Relaxed surfaces of KIn2Sb2 (P63/mmc)

Miller indices refer to the conventional cell with roughly a = 4.6 Å, c = 19.6 Å. A slab's termination, or an adsorbate's site, needn't be the most stable one. Unless it was free, the lattice is the bulk crystal's, which may come from another functional.

A (11-24) slab (24 In, 12 K and 24 Sb atoms), relaxed in r2SCAN+rVV10 with the first 22 atoms held:
60
Lattice="7.8952 0 0 0 21.6102 0 0 0 27.9584" pbc="T T F"
K 0 8.882 11.913
K 0 19.687 11.913
In 1.316 4.794 12.524
In 6.579 15.599 12.524
Sb 2.632 0.274 12.935
Sb 5.263 11.08 12.935
Sb 6.579 5.723 12.957
Sb 1.316 16.528 12.957
In 5.263 1.204 13.368
In 2.632 12.009 13.368
K 3.948 7.921 13.979
K 3.948 18.726 13.979
In 5.263 3.832 14.591
In 2.632 14.637 14.591
Sb 2.632 4.762 15.023
Sb 1.316 10.118 15.002
Sb 5.263 15.567 15.023
Sb 6.579 20.923 15.002
In 1.316 0.242 15.434
In 6.579 11.047 15.434
K 0 6.959 16.046
K 0 17.764 16.046
K 0.151 21.157 7.879
Sb 6.515 5.074 8.203
Sb 1.064 17.581 8.363
Sb 2.538 2.175 8.609
Sb 5.619 13.418 8.663
In 6.709 16.04 9.089
In 5.184 2.807 9.267
In 1.219 4.603 9.251
K 4.083 10.074 9.643
In 3.15 13.962 9.908
K 3.779 20.619 9.901
In 2.6 16.684 10.496
In 5.187 5.724 10.606
Sb 2.567 6.695 10.63
Sb 6.597 0.992 10.788
Sb 1.381 11.975 10.781
Sb 5.244 17.641 10.88
In 1.279 2.156 11.308
In 6.674 13.003 11.353
In 6.674 13.644 16.606
In 1.279 2.88 16.651
Sb 5.244 9.006 17.078
Sb 6.597 4.044 17.171
Sb 1.381 14.672 17.177
Sb 2.567 19.952 17.329
In 5.187 20.922 17.352
In 2.6 9.962 17.462
K 3.779 6.027 18.057
In 3.15 12.685 18.051
K 4.083 16.572 18.316
In 1.219 0.433 18.708
In 5.184 2.23 18.692
In 6.709 10.606 18.869
Sb 2.538 2.861 19.349
Sb 5.619 13.228 19.296
Sb 1.064 9.065 19.595
Sb 6.515 21.573 19.756
K 0.151 5.489 20.079

A (10-16) slab (40 In, 20 K and 40 Sb atoms), relaxed in r2SCAN+rVV10:
100
Lattice="9.1166 0 0 0 30.7391 0 0 0 27.6822" pbc="T T F"
Sb 2.285 3.748 7.343
Sb 6.833 3.749 7.343
In 0.001 2.475 8.174
In 4.559 2.489 8.227
Sb 3.159 18 8.175
Sb 5.966 18.003 8.176
K 0.001 6.286 8.406
K 4.559 6.299 8.384
Sb 2.214 24.937 8.716
Sb 6.917 24.943 8.719
K 2.392 21.476 8.855
K 6.74 21.48 8.854
Sb 2.282 8.674 9.609
Sb 6.836 8.674 9.609
In 2.457 15.811 9.706
In 6.667 15.811 9.705
In 3.091 27.357 9.708
In 6.033 27.352 9.729
Sb 0.002 0.709 10.347
In 0 10.151 10.304
In 4.559 10.115 10.368
In 4.563 24.491 10.368
Sb 4.558 0.873 10.512
In 0.007 24.685 10.507
In 2.323 29.933 10.535
In 6.795 29.939 10.538
Sb 0.003 15.073 10.861
K 0.005 18.568 11.144
K 2.251 3.435 11.207
K 6.867 3.434 11.207
Sb 4.562 14.897 11.26
Sb 0.008 22.019 11.427
K 4.563 18.523 11.494
Sb 4.566 21.993 11.606
In 0.003 12.411 11.938
In 4.561 12.234 12.169
Sb 0.001 5.861 12.313
In 2.28 7.519 12.259
In 6.838 7.519 12.259
Sb 4.559 5.847 12.384
In 4.561 26.457 12.696
In 0.008 26.468 12.79
Sb 2.275 28.207 12.858
Sb 6.853 28.204 12.856
In 2.209 21.728 13.17
In 6.922 21.728 13.17
Sb 2.195 12.07 13.702
Sb 6.927 12.07 13.702
K 0.004 0.16 13.823
K 4.562 0.16 13.823
K 2.148 15.53 13.823
K 6.977 15.529 13.823
Sb 2.198 18.989 13.944
Sb 6.93 18.989 13.944
In 2.202 9.331 14.476
In 6.916 9.331 14.476
Sb 2.272 2.855 14.79
Sb 6.85 2.852 14.788
In 0 4.591 14.856
In 4.563 4.602 14.95
Sb 0.007 25.198 15.333
Sb 4.566 25.212 15.262
In 2.287 23.54 15.387
In 6.845 23.54 15.387
In 4.563 18.825 15.477
In 0.005 18.648 15.708
Sb 4.559 9.066 16.04
Sb 0.001 9.04 16.219
K 4.562 12.536 16.153
Sb 4.563 16.161 16.386
K 2.258 27.625 16.44
K 6.874 27.624 16.44
K 0.003 12.491 16.502
Sb 0.005 15.986 16.785
In 2.33 1.12 17.108
In 6.802 1.126 17.112
In 0.001 6.374 17.139
Sb 4.567 30.186 17.135
In 4.561 6.568 17.278
In 0.008 20.908 17.342
In 4.566 20.944 17.279
Sb 0.006 30.35 17.299
In 3.092 3.706 17.917
In 6.034 3.702 17.938
In 2.458 15.248 17.941
In 6.668 15.248 17.94
Sb 2.289 22.385 18.037
Sb 6.843 22.385 18.037
K 2.384 9.579 18.792
K 6.733 9.582 18.792
Sb 2.208 6.116 18.927
Sb 6.911 6.122 18.931
K 0.008 24.773 19.24
K 4.566 24.76 19.263
In 4.565 28.57 19.419
Sb 3.159 13.056 19.47
Sb 5.966 13.059 19.472
In 0.008 28.584 19.472
Sb 2.292 27.31 20.303
Sb 6.84 27.311 20.303

A (10-17) slab (40 In, 20 K and 40 Sb atoms), relaxed in r2SCAN+rVV10 with the first 30 atoms held:
100
Lattice="9.1166 0 0 2.2791 33.8745 0 0 0 26.9765" pbc="T T F"
In 4.558 11.485 11.436
In 9.117 11.485 11.436
Sb 4.558 21.322 11.66
Sb 9.117 21.322 11.66
K 2.279 33.1 12.347
K 6.837 33.1 12.347
Sb 2.279 11.004 13.033
Sb 6.837 11.004 13.033
In 2.279 20.841 13.257
In 6.837 20.841 13.257
In 4.558 25.738 13.339
In 9.117 25.738 13.339
Sb 2.279 27.405 13.414
Sb 6.837 27.405 13.414
K 2.279 14.553 13.488
K 6.837 14.553 13.488
Sb 2.279 1.701 13.563
Sb 6.837 1.701 13.563
In 4.558 3.367 13.638
In 9.117 3.367 13.638
In 2.279 8.265 13.719
In 6.837 8.265 13.719
Sb 2.279 18.102 13.943
Sb 6.837 18.102 13.943
K 4.558 29.88 14.63
K 9.117 29.88 14.63
Sb 4.558 7.784 15.317
Sb 9.117 7.784 15.317
In 4.558 17.621 15.54
In 9.117 17.621 15.54
K 9.119 5.61 7.738
Sb 1.412 17.462 8.047
Sb 7.709 17.466 8.05
Sb 4.563 0.214 8.476
Sb 9.115 0.288 8.581
Sb 2.297 7.933 8.798
Sb 6.821 7.932 8.798
K 2.217 20.866 8.97
K 6.897 20.873 8.969
Sb 2.375 24.309 9.132
Sb 6.739 24.316 9.136
In 4.558 32.741 9.182
In 9.118 32.754 9.235
In 2.158 15.188 9.42
In 6.96 15.19 9.419
In 9.117 9.346 9.609
In 4.559 9.361 9.592
K 2.351 2.534 10.058
K 6.766 2.544 10.056
In 7.634 26.715 10.108
In 10.597 26.715 10.088
Sb 4.559 14.278 10.57
In 9.117 23.951 10.796
Sb 9.117 14.206 10.861
In 4.556 24.069 10.965
In 2.238 29.178 11.141
In 6.881 29.189 11.143
Sb 4.555 30.694 11.096
Sb 9.117 4.901 11.247
K 4.558 17.812 11.204
Sb 4.558 4.958 11.317
Sb 9.122 30.831 11.272
In 2.262 6.608 11.362
In 6.854 6.606 11.362
K 9.117 17.828 11.377
K 4.558 11.278 15.6
In 2.296 22.498 15.615
In 6.821 22.5 15.615
Sb 9.117 24.148 15.659
Sb 4.557 24.205 15.73
Sb 6.832 32.15 15.704
K 9.117 11.294 15.772
In 4.6 33.802 15.836
In 9.073 33.791 15.833
Sb 2.282 32.286 15.88
In 9.119 5.037 16.011
Sb 4.558 14.9 16.115
In 4.558 5.155 16.181
Sb 9.115 14.827 16.406
In 3.078 2.391 16.889
In 6.041 2.391 16.868
K 2.208 26.572 16.918
K 6.909 26.562 16.92
In 9.115 19.744 17.384
In 4.558 19.76 17.368
In 2.4 13.918 17.557
In 6.715 13.916 17.558
In 6.836 30.227 17.742
Sb 2.183 4.797 17.845
Sb 6.936 4.79 17.841
In 2.28 30.239 17.794
K 2.342 8.24 18.007
K 6.778 8.233 18.008
Sb 2.261 21.173 18.179
Sb 6.854 21.174 18.179
Sb 4.56 28.818 18.396
Sb 9.112 28.892 18.5
Sb 3.146 11.644 18.929
Sb 5.966 11.64 18.926
K 4.556 23.496 19.239

A (11-24) slab (24 In, 12 K and 24 Sb atoms), relaxed in r2SCAN+rVV10 with the first 24 atoms held:
60
Lattice="7.8952 0 0 0 21.6102 0 0 0 27.3469" pbc="T T F"
K 3.948 5.998 11.301
K 3.948 16.803 11.301
In 5.263 1.909 11.913
In 2.632 12.714 11.913
Sb 2.632 2.839 12.345
Sb 1.316 8.195 12.324
Sb 5.263 13.644 12.345
Sb 6.579 19 12.324
In 6.579 9.124 12.756
In 1.316 19.93 12.756
K 0 5.036 13.368
K 0 15.841 13.368
In 1.316 0.948 13.979
In 6.579 11.753 13.979
Sb 6.579 1.877 14.412
Sb 5.263 7.234 14.39
Sb 1.316 12.682 14.412
Sb 2.632 18.039 14.39
In 2.632 8.163 14.823
In 5.263 18.968 14.823
K 3.948 4.075 15.434
K 3.948 14.88 15.434
In 2.632 10.792 16.046
In 5.263 21.597 16.046
Sb 2.573 2.265 7.614
Sb 5.322 13.07 7.614
Sb 1.395 10.205 8.027
Sb 6.5 21.01 8.027
In 5.199 1.819 8.606
In 2.697 12.624 8.606
In 6.643 10.795 8.731
In 1.252 21.6 8.731
K 0.04 7.086 9.096
K 7.855 17.891 9.096
In 1.235 2.914 9.989
In 6.66 13.719 9.989
Sb 6.508 3.86 10.092
Sb 1.387 14.665 10.092
Sb 5.212 8.973 10.223
Sb 2.683 19.778 10.223
In 2.63 10.084 10.691
In 5.265 20.889 10.691
Sb 1.267 6.154 16.518
Sb 6.628 16.959 16.518
Sb 2.597 1.045 16.589
Sb 5.298 11.85 16.589
In 6.514 7.141 16.884
In 1.381 17.946 16.884
K 7.721 3.114 17.47
In 7.049 9.831 17.498
K 0.174 13.919 17.47
In 0.846 20.636 17.498
In 2.735 7.761 18.295
In 5.16 18.566 18.295
Sb 1.633 10.425 18.758
Sb 6.262 21.23 18.758
Sb 4.956 6.16 18.998
Sb 2.939 16.965 18.998
K 4.052 2.516 19.442
K 3.843 13.321 19.442

A (11-25) slab (24 In, 12 K and 24 Sb atoms), relaxed in r2SCAN+rVV10 with the first 23 atoms held:
60
Lattice="7.8952 0 0 3.9476 22.6661 0 0 0 27.1474" pbc="T T F"
In 6.579 10.304 11.484
Sb 5.263 14.842 11.487
K 7.895 6.177 11.72
In 1.316 2.05 11.957
Sb 6.579 20.178 11.954
Sb 6.579 2.936 12.472
In 9.211 21.064 12.469
K 7.895 16.937 12.705
Sb 5.263 8.272 12.939
In 6.579 12.81 12.942
In 2.632 9.158 13.454
Sb 9.211 13.696 13.457
K 3.948 5.031 13.69
In 5.263 0.904 13.927
Sb 10.527 19.032 13.924
Sb 2.632 1.79 14.442
In 5.263 19.918 14.439
K 3.948 15.791 14.676
Sb 1.316 7.126 14.909
In 2.632 11.664 14.912
In 6.579 8.012 15.424
Sb 5.263 12.55 15.427
K 7.895 3.885 15.661
K 7.79 7.925 7.835
Sb 2.206 0.23 7.911
Sb 6.82 4.456 8.013
In 1.163 2.834 8.568
K 7.518 19.679 8.601
Sb 5.231 10.487 8.739
In 4.701 0.635 9.205
Sb 7.615 15.266 9.539
In 6.291 12.836 9.672
K 4.118 7.216 9.824
In 2.816 11.328 9.915
Sb 10.414 21.172 9.862
In 5.297 3.251 10.017
Sb 2.66 4.209 10.507
In 5.09 22.245 10.561
Sb 9.172 9.201 10.813
In 9.938 13.884 10.78
K 3.937 18.102 10.836
In 5.209 22.401 15.827
Sb 6.556 17.811 16.055
Sb 6.608 0.82 16.508
K 7.878 14.664 16.553
In 9.819 18.912 16.617
In 6.625 10.522 16.878
Sb 5.335 5.948 17.089
In 2.711 6.896 17.248
In 8.911 21.444 17.4
Sb 9.179 11.69 17.472
K 3.944 2.708 17.695
Sb 4.107 17.404 17.879
In 5.621 19.735 17.902
Sb 6.478 22.214 18.567
In 6.658 7.874 18.709
K 4.126 13.393 18.654
In 2.715 9.712 18.774
Sb 5.359 10.229 19.531
Sb 1.381 7.36 19.674

A (10-18) slab (40 In, 20 K and 40 Sb atoms), relaxed in r2SCAN+rVV10 with the first 40 atoms held:
100
Lattice="9.1166 0 0 0 37.1649 0 0 0 25.9657" pbc="T T F"
Sb 0 4.206 11.227
Sb 4.558 4.206 11.227
Sb 0 13.524 11.27
Sb 4.558 13.524 11.27
In 2.279 5.865 11.404
In 6.837 5.865 11.404
In 0 10.748 11.787
In 4.558 10.748 11.787
K 0 17.038 11.942
K 4.558 17.038 11.942
K 0 35.621 11.942
K 4.558 35.621 11.942
In 0 23.329 12.098
In 4.558 23.329 12.098
In 2.279 28.212 12.48
In 6.837 28.212 12.48
Sb 0 20.552 12.614
Sb 4.558 20.552 12.614
Sb 0 29.87 12.658
Sb 4.558 29.87 12.658
Sb 2.279 0.852 13.308
Sb 6.837 0.852 13.308
Sb 2.279 10.17 13.351
Sb 6.837 10.17 13.351
In 0 2.51 13.485
In 4.558 2.51 13.485
In 2.279 7.393 13.868
In 6.837 7.393 13.868
K 2.279 13.684 14.023
K 6.837 13.684 14.023
K 2.279 32.266 14.023
K 6.837 32.266 14.023
In 2.279 19.975 14.179
In 6.837 19.975 14.179
In 0 24.857 14.561
In 4.558 24.857 14.561
Sb 2.279 17.198 14.695
Sb 6.837 17.198 14.695
Sb 2.279 26.516 14.739
Sb 6.837 26.516 14.739
K 9.109 5.102 7.769
K 0.002 23.736 7.872
Sb 4.558 36.83 8.132
Sb 4.566 26.711 8.249
Sb 0.001 36.871 8.236
Sb 9.102 26.986 8.256
Sb 1.43 16.881 8.71
Sb 7.686 16.877 8.701
In 2.285 35.425 8.771
In 6.832 35.426 8.77
Sb 2.298 7.362 8.932
Sb 6.821 7.375 8.948
In 4.549 29.302 8.987
In 0.026 29.518 9.125
In 0.008 8.718 9.845
In 4.552 8.741 9.831
K 2.331 1.865 9.88
K 6.785 1.865 9.877
In 2.226 14.558 9.995
In 6.89 14.563 9.999
K 2.268 20.223 10.005
K 6.85 20.209 10.008
In 2.276 26.567 10.02
In 6.836 26.573 10.051
In 4.556 31.673 10.414
Sb 2.283 23.776 10.484
Sb 6.832 23.764 10.481
In 0.004 31.848 10.55
Sb 6.789 33.337 10.643
Sb 2.33 33.343 10.652
Sb 4.507 34.544 15.314
Sb 0.048 34.55 15.323
In 6.833 36.039 15.416
Sb 4.554 6.946 15.482
Sb 0.005 6.958 15.485
In 2.282 36.214 15.552
In 0.002 4.149 15.915
In 4.562 4.155 15.946
K 4.569 10.499 15.961
K 9.104 10.514 15.958
In 4.612 16.164 15.971
In 9.064 16.159 15.967
In 2.286 21.981 16.135
In 6.83 22.004 16.121
K 0.052 28.857 16.089
K 4.506 28.857 16.086
In 6.811 1.204 16.841
In 2.289 1.42 16.978
Sb 0.017 23.347 17.018
Sb 4.54 23.36 17.034
In 0.005 32.461 17.196
In 4.553 32.462 17.194
Sb 5.407 13.841 17.256
Sb 8.268 13.845 17.264
Sb 6.852 3.736 17.709
Sb 2.272 4.012 17.717
Sb 6.837 31.016 17.729
Sb 2.279 31.057 17.833
K 6.835 6.986 18.094
K 6.845 25.62 18.197

A (10-15) slab (32 In, 16 K and 32 Sb atoms), relaxed in r2SCAN+rVV10 with the first 30 atoms held:
80
Lattice="9.1166 0 0 2.2791 27.8114 0 0 0 26.6843" pbc="T T F"
In 2.279 5.406 11.358
In 6.837 5.406 11.358
In 4.558 18.845 11.822
In 9.117 18.845 11.822
K 2.279 9.703 11.952
K 6.837 9.703 11.952
In 4.558 0.562 12.082
In 9.117 0.562 12.082
In 2.279 14.001 12.545
In 6.837 14.001 12.545
Sb 4.558 12.345 12.745
Sb 9.117 12.345 12.745
Sb 2.279 25.783 13.208
Sb 6.837 25.783 13.208
K 2.279 22.208 13.342
K 6.837 22.208 13.342
Sb 2.279 18.633 13.476
Sb 6.837 18.633 13.476
Sb 2.279 4.26 13.94
Sb 6.837 4.26 13.94
In 4.558 2.604 14.139
In 9.117 2.604 14.139
In 2.279 16.043 14.603
In 6.837 16.043 14.603
K 4.558 6.902 14.733
K 9.117 6.902 14.733
In 4.558 25.572 14.863
In 9.117 25.572 14.863
In 4.558 11.199 15.326
In 9.117 11.199 15.326
Sb 3.137 23.95 7.403
Sb 5.926 24.044 7.414
K 2.392 27.432 7.724
Sb 2.265 9.867 8.006
Sb 6.848 9.869 8.032
K 4.556 12.444 8.841
In 4.552 8.648 8.912
K 9.116 12.45 8.867
In 9.12 8.651 8.993
In 6.679 21.999 9.105
In 2.386 22.013 9.212
Sb 2.282 14.943 9.81
Sb 6.831 14.945 9.816
Sb 2.354 0.404 10.276
Sb 6.79 0.391 10.254
In 7.616 2.969 10.344
In 9.12 16.472 10.348
In 1.449 2.953 10.415
In 4.552 16.483 10.357
Sb 9.074 21.39 10.475
K 9.027 24.877 10.488
K 4.56 24.906 10.703
Sb 4.569 21.405 10.816
Sb 4.556 6.979 11.145
Sb 9.117 7.069 11.283
Sb 6.837 9.536 15.402
Sb 2.281 9.626 15.539
Sb 4.548 23.012 15.868
K 4.557 19.51 15.981
K 9.207 19.539 16.196
Sb 9.159 23.026 16.209
In 2.285 0.122 16.328
In 6.834 0.132 16.336
In 8.338 13.636 16.34
In 5.389 13.652 16.269
Sb 4.483 16.201 16.409
Sb 9.164 16.214 16.43
Sb 4.556 1.662 16.875
Sb 9.123 1.66 16.868
In 6.73 22.403 17.472
In 2.437 22.417 17.579
In 6.834 7.954 17.691
K 2.282 4.161 17.843
K 6.838 4.155 17.818
In 2.286 7.957 17.772
Sb 4.572 6.738 18.679
Sb 9.106 6.736 18.653
K 6.724 16.984 18.96
Sb 3.19 20.373 19.271
Sb 5.98 20.467 19.281

A (0001) slab (8 In, 4 K and 8 Sb atoms), relaxed in r2SCAN+rVV10:
20
Lattice="4.5583 0 0 0 7.8952 0 0 0 35.1531" pbc="T T F"
K 0 7.806 8.187
Sb 0 2.629 10.163
Sb 2.279 6.495 10.238
In 2.279 1.291 11.186
In 0 5.199 11.28
In 2.279 1.323 14.109
In 0 5.253 14.154
Sb 2.279 6.59 15.148
Sb 0 2.616 15.16
K 2.279 3.957 17.567
K 0 7.886 17.586
Sb 2.279 1.331 19.994
Sb 0 5.253 20.005
In 0 2.624 21.044
In 2.279 6.59 20.999
In 2.279 6.644 23.873
In 0 2.657 23.967
Sb 0 5.348 24.916
Sb 2.279 1.319 24.99
K 2.279 4.037 26.966
